Relaxed surfaces of Dy2Ga2CuO7 (Pnnm)

Miller indices refer to the conventional cell with roughly a = 6.1 Å, b = 27.6 Å, c = 3.5 Å. A slab's termination, or an adsorbate's site, needn't be the most stable one. Unless it was free, the lattice is the bulk crystal's, which may come from another functional.

A (101) slab (12 Cu, 24 Dy, 24 Ga and 84 O atoms), relaxed in r2SCAN with the first 42 atoms held:
144
Lattice="7.0309 0 0 0 27.4115 0 0 0 24.5681" pbc="T T F"
O 1.789 5.085 6.416
O 5.179 5.103 6.43
O 1.671 8.593 6.419
O 5.297 8.611 6.405
Ga 1.73 6.838 6.803
Ga 5.237 6.859 6.803
O 3.56 16.645 7.408
O 0.044 24.475 7.412
O 0.061 0.711 7.533
Dy 3.49 4.004 7.49
Dy 7.002 4.247 7.515
Dy 3.487 9.46 7.509
Dy 7.005 9.666 7.486
O 3.574 12.994 7.532
O 6.888 16.691 7.571
O 3.373 24.433 7.574
O 6.995 6.736 7.698
O 3.479 6.98 7.701
O 3.428 0.82 7.805
O 6.945 12.901 7.805
Cu 6.958 14.839 7.839
Ga 3.561 14.872 7.762
Ga 0.047 26.247 7.766
Cu 3.442 26.286 7.841
Cu 1.764 12.603 8.244
Cu 5.285 1.099 8.255
O 1.661 2.958 8.342
O 5.186 10.746 8.331
O 5.305 3.05 8.372
O 1.781 10.65 8.361
Ga 1.697 1.069 8.49
Ga 5.214 12.636 8.481
Dy 1.705 17.371 8.487
Dy 5.242 17.866 8.49
Dy 1.728 23.257 8.496
Dy 5.221 23.748 8.491
O 5.21 14.646 8.6
O 1.844 14.78 8.605
O 5.36 26.345 8.611
O 1.696 26.474 8.607
O 5.236 20.22 8.722
O 1.721 20.905 8.724
O 3.283 18.651 9.434
O 6.8 22.471 9.438
O 3.374 4.938 9.47
O 6.887 8.763 9.479
Ga 3.476 20.571 9.46
Ga 6.992 20.55 9.46
O 0.093 4.956 9.574
O 3.61 8.754 9.572
O 0.116 18.634 9.608
O 3.632 22.489 9.612
Ga 3.479 6.849 9.678
Ga 6.994 6.857 9.68
O 5.279 0.892 10.536
O 1.579 1.001 10.472
O 5.229 6.618 10.524
O 1.717 7.085 10.523
O 5.093 12.703 10.464
O 1.764 12.816 10.528
O 5.133 16.732 10.454
O 1.618 24.389 10.46
Dy 1.724 3.71 10.558
Dy 5.25 4.113 10.569
Dy 1.735 9.596 10.565
Dy 5.24 10.005 10.553
Ga 1.766 14.738 10.576
Cu 5.125 14.808 10.56
O 1.781 16.606 10.555
O 5.296 24.515 10.558
Cu 1.61 26.312 10.569
Ga 5.281 26.382 10.583
Ga 6.928 1.032 11.493
Cu 3.57 1.103 11.511
O 6.913 2.899 11.515
O 3.397 10.809 11.512
Cu 0.057 12.606 11.506
Ga 3.412 12.677 11.487
O 3.414 14.598 11.535
Dy 6.97 17.412 11.512
Dy 3.444 17.818 11.501
O 3.463 20.327 11.546
O 6.979 20.795 11.547
Dy 6.959 23.302 11.505
Dy 3.454 23.707 11.518
O 6.929 26.521 11.541
O 3.56 3.027 11.615
O 0.046 10.683 11.611
O 0.085 14.709 11.6
O 3.6 26.409 11.606
Ga 1.7 20.564 12.391
Ga 5.215 20.557 12.391
O 1.547 4.927 12.463
O 5.063 8.783 12.458
O 1.569 18.661 12.497
O 5.085 22.459 12.5
O 5.411 4.944 12.637
Ga 1.703 6.845 12.611
Ga 5.218 6.866 12.611
O 1.895 8.764 12.633
O 5.321 18.648 12.591
O 1.805 22.472 12.597
O 3.458 6.512 13.347
O 6.973 7.198 13.346
O 3.482 0.94 13.47
O 6.85 1.072 13.464
O 3.333 12.636 13.46
O 6.997 12.768 13.466
Dy 6.989 3.665 13.583
Dy 3.452 4.159 13.58
Dy 6.966 9.551 13.576
Dy 3.473 10.044 13.579
Ga 6.994 14.777 13.582
Ga 3.48 26.343 13.589
O 7.025 16.666 13.732
O 3.395 16.761 13.703
O 6.909 24.36 13.707
O 3.511 24.453 13.737
Cu 3.411 14.809 13.818
Cu 6.928 26.31 13.824
Cu 1.735 1.13 14.235
Cu 5.249 12.577 14.227
Ga 5.132 1.166 14.309
Ga 1.616 12.542 14.304
O 5.263 14.517 14.26
O 1.748 26.6 14.271
O 1.699 20.438 14.371
O 5.215 20.676 14.371
O 1.806 2.983 14.5
O 5.32 10.725 14.496
O 1.603 14.419 14.533
O 5.119 26.7 14.54
Dy 5.204 17.736 14.58
Dy 1.692 17.951 14.557
Dy 5.207 23.168 14.561
Dy 1.688 23.389 14.585
O 5.134 2.939 14.662
O 1.618 10.769 14.659
Ga 6.969 20.548 15.268
Ga 3.452 20.57 15.268
O 3.509 18.814 15.647
O 7.026 22.303 15.647
O 6.911 18.796 15.661
O 3.394 22.321 15.661
